Relaxed surfaces of Hf8N5Al2Cd2 (R3m)

Miller indices refer to the conventional cell with roughly a = 3.2 Å, c = 87.7 Å. A slab's termination, or an adsorbate's site, needn't be the most stable one. Unless it was free, the lattice is the bulk crystal's, which may come from another functional.

A (0001) slab (2 Al, 2 Cd, 8 Hf and 5 N atoms), relaxed in r2SCAN with the first 11 atoms held:
17
Lattice="3.1969 0 0 -1.5984 2.7686 0 0 0 41.8619" pbc="T T F"
Hf 0 0 12.466
N 0 1.846 13.834
Hf 1.598 0.923 15.173
N 0 0 16.41
Hf 0 1.846 17.723
Al 1.598 0.923 20.004
Hf 0 1.846 22.287
N 0 0 23.56
Hf 1.598 0.923 24.836
Al 0 1.846 27.111
Hf 1.598 0.923 29.397
Cd 0 0 7.489
Hf 0 1.846 9.943
N 1.598 0.923 11.219
N 0 0 30.679
Hf 0 1.846 31.923
Cd 1.598 0.923 34.368

A (10-17) slab (8 Al, 8 Cd, 32 Hf and 20 N atoms), relaxed in r2SCAN with the first 30 atoms held:
68
Lattice="3.1969 0 0 -1.5984 29.9582 0 0 0 28.2475" pbc="T T F"
N 1.598 1.442 11.828
Hf 0 22.641 11.872
Hf 1.598 8.191 12.228
Cd 1.598 25.235 12.245
Hf 0 2.859 12.46
Al 0 10.618 12.637
N 1.598 14.289 12.772
Al 0 17.956 12.907
N 1.598 4.394 13.067
Hf 1.598 20.387 13.315
Cd 1.598 27.968 13.531
Hf 0 5.901 13.679
Hf 1.598 0.605 13.903
Hf 0 13.245 13.947
N 0 21.839 13.94
N 1.598 7.307 14.313
Hf 1.598 15.933 14.299
N 0 2.039 14.532
Hf 1.598 23.238 14.576
Hf 0 8.788 14.931
Cd 0 25.832 14.948
Hf 1.598 3.456 15.164
Al 1.598 11.215 15.341
N 0 14.886 15.475
Al 1.598 18.553 15.61
N 0 4.991 15.77
Hf 0 20.984 16.019
Cd 0 28.565 16.235
Hf 1.598 6.498 16.382
Hf 0 1.202 16.607
Al 0 16.813 7.839
Hf 1.598 19.214 8.052
Cd 1.598 26.968 8.183
N 0 20.669 8.438
Hf 0 29.521 8.606
N 0 0.987 9.02
Hf 1.598 14.729 9.052
Hf 1.598 21.981 9.188
Cd 0 24.611 9.429
Hf 1.598 2.306 9.844
N 0 13.597 10.035
Al 1.598 17.367 10.281
N 0 3.86 10.361
Hf 0 19.771 10.639
Cd 0 27.346 10.87
Hf 1.598 5.246 11.095
Hf 0 0.003 11.175
N 1.598 21.238 11.243
Hf 1.598 12.686 11.269
N 0 6.74 11.528
Hf 0 15.358 11.62
Hf 1.598 13.808 16.628
N 1.598 22.342 16.776
N 0 7.885 17.023
Hf 0 16.472 16.991
Hf 0 23.74 17.179
N 1.598 2.602 17.335
Hf 1.598 9.374 17.606
Cd 1.598 26.289 17.617
Hf 0 4.098 17.733
Al 0 11.772 17.952
N 1.598 15.554 18.226
N 1.598 5.519 18.48
Hf 0 7.062 18.999
Hf 0 14.405 19.197
N 1.598 8.389 19.78
Hf 0 9.855 20.174
Al 1.598 12.276 20.361

A (1 0 -1 10) slab (8 Al, 8 Cd, 32 Hf and 20 N atoms), relaxed in r2SCAN with the first 32 atoms held:
68
Lattice="3.1969 0 0 0 30.6745 0 0 0 28.5796" pbc="T T F"
Hf 1.598 5.263 11.972
N 0 6.72 12.48
Cd 1.598 28.065 12.52
Hf 0 0.007 12.662
Al 0 18.036 12.781
Hf 1.598 8.25 12.965
N 1.598 14.372 12.969
Hf 1.598 20.494 12.973
N 1.598 1.492 13.161
Al 0 10.703 13.159
N 0 21.995 13.467
Hf 0 2.959 13.666
Hf 1.598 23.445 13.977
N 1.598 4.541 14.135
Cd 0 26.062 14.12
Hf 0 13.435 14.232
Hf 1.598 16.144 14.345
Hf 0 6.096 14.612
N 1.598 7.553 15.12
Cd 0 28.898 15.16
Hf 1.598 0.84 15.302
Al 1.598 18.869 15.421
Hf 0 9.083 15.605
N 0 15.205 15.609
Hf 0 21.327 15.613
N 0 2.325 15.802
Al 1.598 11.536 15.799
N 1.598 22.828 16.108
Hf 1.598 3.792 16.307
Hf 0 24.278 16.618
N 0 5.374 16.775
Cd 1.598 26.895 16.76
Al 0 16.473 7.841
Hf 1.598 18.885 7.841
N 0 20.378 8.097
Hf 1.598 21.742 8.731
Cd 0 24.391 8.899
Hf 1.598 14.494 9.225
Cd 0 27.406 9.69
Hf 1.598 30 10.128
Al 1.598 17.229 10.221
N 0 13.449 10.303
N 0 0.778 10.419
Hf 0 19.659 10.361
N 1.598 21.173 10.846
Hf 1.598 2.186 11.107
N 0 3.797 11.437
Hf 0 22.633 11.358
Cd 1.598 25.274 11.437
Hf 1.598 12.645 11.612
Hf 0 15.338 11.73
Hf 1.598 14.233 16.851
Hf 0 16.919 16.978
Hf 1.598 6.913 17.209
N 0 8.361 17.756
Cd 1.598 29.812 17.783
Hf 0 1.77 17.943
Hf 1.598 9.908 18.207
Al 0 12.323 18.346
N 1.598 16.114 18.289
N 1.598 3.17 18.559
Hf 0 4.692 18.816
N 1.598 6.165 19.422
Hf 0 15.055 19.358
Hf 0 7.731 19.79
N 1.598 9.122 20.456
Hf 0 10.613 20.723
Al 1.598 13.037 20.702

A (10-14) slab (8 Al, 8 Cd, 32 Hf and 20 N atoms), relaxed in r2SCAN with the first 31 atoms held:
68
Lattice="3.1969 0 0 0 29.4854 0 0 0 28.3913" pbc="T T F"
Hf 1.598 3.078 11.763
Hf 0 8.409 12.021
Hf 1.598 15.582 12.046
N 0 21.496 12.23
Cd 1.598 27.637 12.385
N 0 4.551 12.508
Al 1.598 10.788 12.651
Hf 0 0.701 12.994
Hf 1.598 22.831 12.992
N 0 14.432 13.121
Hf 1.598 5.996 13.256
Al 1.598 18.071 13.592
Cd 0 25.38 13.6
N 1.598 2.072 13.751
N 0 7.338 14.016
Hf 1.598 13.284 14.196
Hf 0 20.454 14.222
Hf 0 3.425 14.51
Hf 1.598 8.756 14.768
Hf 0 15.928 14.793
N 1.598 21.842 14.977
Cd 0 27.983 15.132
N 1.598 4.898 15.255
Al 0 11.135 15.398
Hf 1.598 1.048 15.74
Hf 0 23.177 15.738
N 1.598 14.778 15.868
Hf 0 6.342 16.002
Al 0 18.417 16.339
Cd 1.598 25.726 16.347
N 0 2.419 16.498
Hf 0 0.244 7.638
N 1.598 1.594 8.148
Al 1.598 17.387 8.44
Hf 0 19.758 8.873
Hf 0 2.818 9.108
Hf 0 15.195 9.443
N 1.598 21.171 9.39
Cd 0 27.266 9.642
N 1.598 4.294 9.77
Hf 1.598 0.37 10.182
N 1.598 13.976 10.321
Hf 0 22.411 10.252
Hf 0 5.599 10.629
Cd 1.598 24.985 10.75
Al 0 17.716 10.92
N 0 1.765 10.988
N 1.598 7.04 11.193
Hf 0 12.964 11.475
Hf 1.598 20.081 11.502
N 1.598 7.661 16.768
Hf 0 13.597 16.918
Hf 1.598 20.835 16.944
Hf 1.598 3.832 17.127
Hf 0 9.09 17.485
Hf 1.598 16.214 17.526
N 0 22.106 17.841
Cd 1.598 28.289 17.935
N 0 5.161 17.996
Al 1.598 11.446 18.049
Hf 1.598 23.46 18.383
Hf 1.598 6.655 18.659
N 0 15.188 18.671
Cd 0 25.91 19.155
Hf 1.598 13.953 19.53
N 0 7.908 19.556
Hf 1.598 9.33 20.086
Al 0 11.725 20.493

A (10-11) slab (8 Al, 8 Cd, 32 Hf and 20 N atoms), relaxed in r2SCAN with the first 36 atoms held:
68
Lattice="3.1969 0 0 -1.5984 29.2679 0 0 0 29.4415" pbc="T T F"
N 1.598 6.607 11.908
Hf 1.598 2.664 12.033
Cd 0 26.969 12.189
Hf 0 22.127 12.342
Al 0 17.332 12.493
Hf 0 12.51 12.646
Hf 0 7.948 12.789
N 0 4.061 12.912
Hf 0 0.182 13.034
Cd 1.598 24.608 13.187
Hf 1.598 19.645 13.344
Hf 1.598 15.086 13.488
Al 1.598 10.257 13.64
Hf 1.598 5.429 13.792
N 1.598 1.476 13.917
N 0 20.957 14.226
N 0 13.841 14.45
N 0 6.694 14.676
Hf 0 2.752 14.8
Cd 1.598 27.056 14.957
Hf 1.598 22.215 15.109
Al 1.598 17.419 15.261
Hf 1.598 12.597 15.413
Hf 1.598 8.035 15.557
N 1.598 4.148 15.679
Hf 1.598 0.27 15.802
Cd 0 24.695 15.954
Hf 0 19.733 16.111
Hf 0 15.174 16.255
Al 0 10.344 16.407
Hf 0 5.516 16.559
N 0 1.564 16.684
N 1.598 21.044 16.993
N 1.598 13.928 17.217
N 1.598 6.781 17.443
Hf 1.598 2.839 17.567
Hf 0 0.249 7.646
N 1.598 1.532 8.287
Hf 0 2.653 9.369
Cd 1.598 26.889 9.354
Al 1.598 17.24 10.052
Hf 1.598 0.113 10.191
N 1.598 4.066 10.157
Cd 0 24.556 10.399
Hf 0 19.59 10.7
Hf 0 14.938 10.849
N 0 1.414 11.137
Hf 0 5.259 11.14
N 1.598 20.901 11.397
N 1.598 13.64 11.605
Cd 0 27.165 17.748
Hf 0 22.316 17.94
Al 0 17.483 17.976
Hf 0 12.654 18.153
Hf 0 8.118 18.295
N 0 4.129 18.48
Hf 1.598 19.803 18.843
Cd 1.598 24.825 18.786
Hf 1.598 15.205 19
Al 1.598 10.408 19.079
Hf 1.598 5.58 19.23
N 0 20.954 19.881
N 0 14.078 20.046
N 0 6.751 20.243
Hf 1.598 22.248 20.479
Hf 1.598 12.767 20.785
Hf 1.598 8.112 20.908
Al 0 10.459 21.539

A (01-12) slab (8 Al, 8 Cd, 32 Hf and 20 N atoms), relaxed in r2SCAN with the first 41 atoms held:
68
Lattice="3.1969 0 0 0 29.3116 0 0 0 30.3693" pbc="T T F"
Cd 1.598 26.58 11.951
Hf 0 14.628 12.121
Hf 1.598 2.225 12.263
Hf 0 19.18 12.408
N 1.598 6.161 12.512
Cd 0 24.135 12.721
N 1.598 13.297 12.962
Hf 0 28.971 13.026
N 0 3.532 13.271
N 1.598 20.403 13.41
Hf 0 7.413 13.515
Hf 0 11.968 13.803
N 1.598 0.864 14.027
Al 0 16.783 14.107
Hf 1.598 4.811 14.276
Hf 0 21.571 14.409
Al 1.598 9.632 14.58
Cd 0 26.406 14.714
Hf 1.598 14.454 14.884
Hf 0 2.05 15.026
Hf 1.598 19.006 15.172
N 0 5.987 15.275
Cd 1.598 23.961 15.484
N 0 13.123 15.725
Hf 1.598 28.796 15.789
N 1.598 3.358 16.034
N 0 20.228 16.173
Hf 1.598 7.239 16.278
Hf 1.598 11.794 16.566
N 0 0.69 16.79
Al 1.598 16.609 16.87
Hf 0 4.636 17.039
Hf 1.598 21.397 17.172
Al 0 9.457 17.343
Cd 1.598 26.232 17.477
Hf 0 14.279 17.647
Hf 1.598 1.876 17.789
Hf 0 18.832 17.935
N 1.598 5.812 18.038
Cd 0 23.787 18.247
N 1.598 12.948 18.488
Hf 0 0.231 7.668
N 1.598 1.448 8.427
Cd 0 26.763 9.122
Hf 0 2.464 9.61
Hf 1.598 19.315 9.816
Cd 1.598 24.332 9.931
Hf 1.598 29.17 10.191
N 1.598 3.796 10.527
N 0 20.556 10.526
N 0 1.066 11.253
Al 1.598 16.906 11.547
Hf 0 4.892 11.62
Hf 1.598 21.704 11.568
N 0 3.072 18.819
Hf 0 7.065 19.011
N 1.598 19.985 19.021
Hf 0 11.589 19.299
Al 0 16.393 19.518
Hf 1.598 4.447 19.704
Hf 0 21.161 19.749
Al 1.598 9.266 20.007
Hf 1.598 14.029 20.38
N 0 5.517 20.821
N 0 12.828 21.331
Hf 1.598 6.809 21.613
Hf 1.598 11.447 21.929
Al 0 9.082 22.473

A (01-15) slab (8 Al, 8 Cd, 32 Hf and 20 N atoms), relaxed in r2SCAN with the first 39 atoms held:
68
Lattice="3.1969 0 0 1.5984 29.6151 0 0 0 29.8844" pbc="T T F"
Hf 3.197 4.589 11.96
Hf 1.598 11.759 12.156
Cd 1.598 23.974 12.215
Hf 1.598 1.771 12.449
N 3.197 20.194 12.553
Al 3.197 9.36 12.712
Al 1.598 16.525 12.908
Hf 1.598 28.76 12.97
N 1.598 5.667 13.064
Hf 3.197 14.133 13.465
N 3.197 2.978 13.574
Hf 1.598 21.264 13.656
N 1.598 0.251 14.078
Hf 3.197 6.82 14.18
N 1.598 12.729 14.178
Hf 3.197 18.639 14.176
Cd 1.598 26.049 14.41
Hf 1.598 4.158 14.694
Hf 3.197 11.328 14.891
Cd 3.197 23.543 14.949
Hf 3.197 1.339 15.184
N 1.598 19.762 15.287
Al 1.598 8.929 15.447
Al 3.197 16.093 15.643
Hf 3.197 28.329 15.704
N 3.197 5.235 15.799
Hf 1.598 13.702 16.2
N 1.598 2.547 16.309
Hf 3.197 20.833 16.39
N 1.598 29.435 16.813
Hf 1.598 6.388 16.915
N 3.197 12.298 16.913
Hf 1.598 18.207 16.911
Cd 3.197 25.618 17.145
Hf 3.197 3.726 17.429
Hf 1.598 10.896 17.626
Cd 1.598 23.112 17.684
Hf 1.598 0.908 17.919
N 3.197 19.331 18.022
Hf 3.197 0.217 7.694
N 1.598 1.358 8.558
Hf 3.197 19.389 8.907
Cd 1.598 26.928 8.911
Cd 3.197 24.434 9.488
N 1.598 20.577 9.706
Hf 3.197 2.279 9.827
Hf 3.197 29.238 10.171
Al 3.197 16.809 10.422
N 1.598 3.539 10.832
Hf 1.598 14.46 10.845
Hf 3.197 21.639 10.836
N 3.197 0.729 11.335
N 3.197 13.043 11.338
Hf 1.598 19.03 11.464
Cd 3.197 26.505 11.723
Al 3.197 8.49 18.162
Al 1.598 15.649 18.261
N 1.598 4.765 18.532
Hf 3.197 13.217 18.904
Hf 1.598 20.385 18.929
N 3.197 1.993 19.052
Hf 3.197 5.943 19.65
N 1.598 11.948 19.748
Hf 1.598 3.258 20.066
Hf 3.197 10.527 20.24
Al 1.598 8.162 20.701
N 3.197 4.216 21.29
Hf 1.598 5.395 22.143

A (0 1 -1 11) slab (8 Al, 8 Cd, 32 Hf and 20 N atoms), relaxed in r2SCAN with the first 26 atoms held:
68
Lattice="3.1969 0 0 1.5984 30.9647 0 0 0 25.4464" pbc="T T F"
N 3.197 13.538 10.84
N 1.598 5.903 11.121
Cd 3.197 19.88 11.087
Cd 1.598 17.318 11.175
N 1.598 23.696 11.435
N 3.197 26.469 11.42
N 1.598 29.206 11.393
Hf 3.197 4.398 11.576
Al 1.598 1.939 11.699
Hf 1.598 14.396 12.115
Hf 3.197 11.72 12.163
Hf 3.197 24.572 12.715
Hf 1.598 27.432 12.731
Hf 3.197 30.143 12.695
Hf 1.598 21.896 12.763
Al 3.197 8.956 13.157
Hf 1.598 6.503 13.283
N 1.598 12.63 13.455
N 3.197 4.996 13.737
Cd 1.598 18.973 13.703
Cd 3.197 16.411 13.791
N 1.598 25.562 14.036
N 3.197 28.298 14.008
N 3.197 22.789 14.05
Hf 1.598 3.49 14.191
Al 3.197 1.031 14.315
Hf 1.598 28.933 7.643
Hf 1.598 23.688 7.714
Hf 1.598 8.149 8.178
N 3.197 6.673 8.413
Al 3.197 10.495 8.366
Cd 1.598 20.727 8.424
N 1.598 14.387 8.467
Cd 3.197 18.222 8.559
N 3.197 24.637 8.739
N 3.197 29.99 8.729
N 1.598 27.424 8.923
Hf 1.598 5.287 9.021
Al 3.197 2.782 9.25
Hf 3.197 15.285 9.299
Hf 1.598 12.646 9.52
Hf 3.197 0.009 9.978
Hf 1.598 25.519 10.018
Hf 3.197 22.767 10.129
Hf 3.197 28.274 10.17
Hf 3.197 7.417 10.68
Al 1.598 9.821 10.667
Hf 1.598 10.812 14.753
Hf 3.197 13.479 14.789
Hf 1.598 23.732 15.275
Hf 1.598 29.283 15.275
Hf 3.197 21.047 15.504
Hf 3.197 26.496 15.458
Al 1.598 8.077 15.673
Hf 3.197 5.584 15.865
N 3.197 11.673 16.043
Cd 3.197 18.048 16.319
N 1.598 4.18 16.451
Cd 1.598 15.456 16.507
N 3.197 24.608 16.524
Al 1.598 0.3 16.708
Hf 3.197 2.694 16.706
N 1.598 21.989 16.742
N 1.598 27.437 16.694
Hf 3.197 9.908 17.338
Hf 1.598 12.44 17.339
Hf 3.197 28.43 17.719
Hf 3.197 23.083 17.789

A (0 1 -1 14) slab (10 Al, 10 Cd, 40 Hf and 25 N atoms), relaxed in r2SCAN with the first 30 atoms held:
85
Lattice="3.1969 0 0 0 31.9795 0 0 0 27.4662" pbc="T T F"
Cd 1.598 21.167 11.498
Hf 1.598 12.946 11.903
Hf 0 15.617 12.073
N 0 24.942 12.156
N 1.598 27.707 12.368
Hf 0 7.655 12.592
N 0 30.436 12.565
Al 1.598 10.11 12.668
N 1.598 6.116 12.921
Al 1.598 2.117 13.173
Hf 0 4.578 13.251
N 0 13.747 13.265
Hf 0 23.038 13.333
Hf 1.598 25.709 13.504
Hf 0 28.559 13.754
Cd 1.598 17.488 13.908
Hf 1.598 31.264 13.94
Cd 0 20.048 14.031
Hf 0 11.828 14.435
Hf 1.598 14.499 14.606
N 1.598 23.823 14.689
N 0 26.588 14.901
Hf 1.598 6.537 15.125
N 1.598 29.318 15.098
Al 0 8.991 15.2
N 0 4.997 15.454
Al 0 0.998 15.705
Hf 1.598 3.459 15.784
N 1.598 12.629 15.798
Hf 1.598 21.92 15.866
N 0 0.591 7.713
Hf 0 9.706 7.655
N 1.598 8.213 7.768
Al 1.598 12.033 8.01
Al 1.598 4.311 8.276
Hf 0 6.781 8.255
Hf 0 25.36 8.289
N 0 15.92 8.408
Hf 1.598 27.975 8.481
Hf 1.598 1.432 8.626
Hf 0 30.768 8.629
Cd 1.598 19.78 8.799
Cd 0 22.317 8.913
Hf 0 14.099 9.322
Hf 1.598 16.758 9.299
N 1.598 26.065 9.635
N 0 28.791 9.886
N 1.598 31.567 10.008
Hf 1.598 8.76 10.077
Al 0 11.17 10.26
N 0 7.185 10.402
Al 0 3.212 10.592
N 1.598 14.916 10.674
Hf 1.598 5.691 10.779
Hf 1.598 24.146 10.768
Hf 0 26.84 10.945
Hf 1.598 29.654 11.189
Cd 0 18.586 11.325
Hf 0 0.394 11.407
Hf 0 24.584 16.074
Hf 1.598 27.454 16.315
Cd 0 16.355 16.4
Hf 0 30.185 16.433
Cd 1.598 18.959 16.59
Hf 1.598 10.7 16.949
Hf 0 13.35 17.194
N 0 22.685 17.269
N 1.598 25.477 17.404
Hf 0 5.388 17.625
Al 1.598 7.902 17.645
N 0 28.267 17.598
Al 1.598 0.001 18.061
N 1.598 3.934 18.095
Hf 0 2.426 18.212
N 0 11.443 18.304
Hf 0 20.825 18.6
Hf 0 26.316 18.84
Hf 1.598 23.566 18.901
Hf 1.598 28.999 18.914
Cd 1.598 15.165 19.072
Cd 0 17.746 19.087
Hf 0 9.58 19.459
N 1.598 21.593 19.515
Hf 1.598 12.107 19.653
N 0 24.525 19.735

A (0 1 -1 14) slab (10 Al, 10 Cd, 40 Hf and 25 N atoms), relaxed in r2SCAN with the first 31 atoms held:
85
Lattice="3.1969 0 0 0 31.9795 0 0 0 27.4506" pbc="T T F"
Hf 1.598 5.996 11.604
Cd 1.598 24.199 11.573
Cd 0 26.76 11.695
Hf 0 18.539 12.099
Hf 1.598 21.21 12.27
N 1.598 30.534 12.353
N 0 1.32 12.565
N 1.598 4.049 12.762
Hf 1.598 13.248 12.789
Al 0 15.703 12.864
N 0 11.708 13.118
Al 0 7.71 13.37
Hf 1.598 10.171 13.448
N 1.598 19.34 13.462
Hf 1.598 28.631 13.53
Hf 0 31.302 13.701
Hf 1.598 2.172 13.951
Hf 0 4.877 14.136
Cd 0 23.081 14.105
Cd 1.598 25.641 14.227
Hf 1.598 17.42 14.632
Hf 0 20.091 14.803
N 0 29.416 14.885
N 1.598 0.201 15.098
N 0 2.931 15.294
Hf 0 12.129 15.322
Al 1.598 14.584 15.397
N 1.598 10.59 15.65
Al 1.598 6.591 15.902
Hf 0 9.052 15.98
N 0 18.221 15.994
N 0 3.357 7.713
Hf 1.598 15.308 7.851
N 1.598 6.267 7.952
N 0 13.814 7.966
Al 0 17.636 8.204
Hf 1.598 12.381 8.448
Hf 1.598 4.308 8.548
Al 0 9.929 8.489
Hf 1.598 30.913 8.534
Hf 0 1.574 8.615
N 1.598 21.527 8.616
Hf 0 7.021 8.893
Cd 0 25.359 9.007
Cd 1.598 27.886 9.129
Hf 1.598 19.7 9.518
Hf 0 22.362 9.511
N 0 31.623 9.856
N 1.598 2.416 10.067
N 0 5.166 10.206
Hf 0 14.358 10.274
Al 1.598 16.769 10.451
N 1.598 12.784 10.598
Al 1.598 8.805 10.824
N 0 20.51 10.874
Hf 0 11.294 10.977
Hf 0 29.715 11
Hf 1.598 0.436 11.15
Hf 0 3.31 11.374
Hf 0 27.529 16.077
Hf 1.598 30.218 16.269
Hf 0 1.051 16.529
Cd 1.598 21.959 16.609
Hf 1.598 3.788 16.656
Cd 0 24.568 16.843
Hf 0 16.294 17.145
Hf 1.598 18.945 17.389
N 1.598 28.258 17.468
N 0 31.089 17.595
N 1.598 1.857 17.819
Hf 1.598 10.975 17.822
Al 0 13.494 17.845
Al 0 5.57 18.287
N 0 9.518 18.294
Hf 1.598 8.01 18.409
N 1.598 17.039 18.499
Hf 0 29.095 18.825
Hf 1.598 26.437 18.884
Hf 1.598 31.883 18.98
Hf 0 2.585 19.139
Cd 0 20.777 19.258
Cd 1.598 23.358 19.33
Hf 1.598 15.182 19.658
Hf 0 17.708 19.848
N 0 27.276 19.773
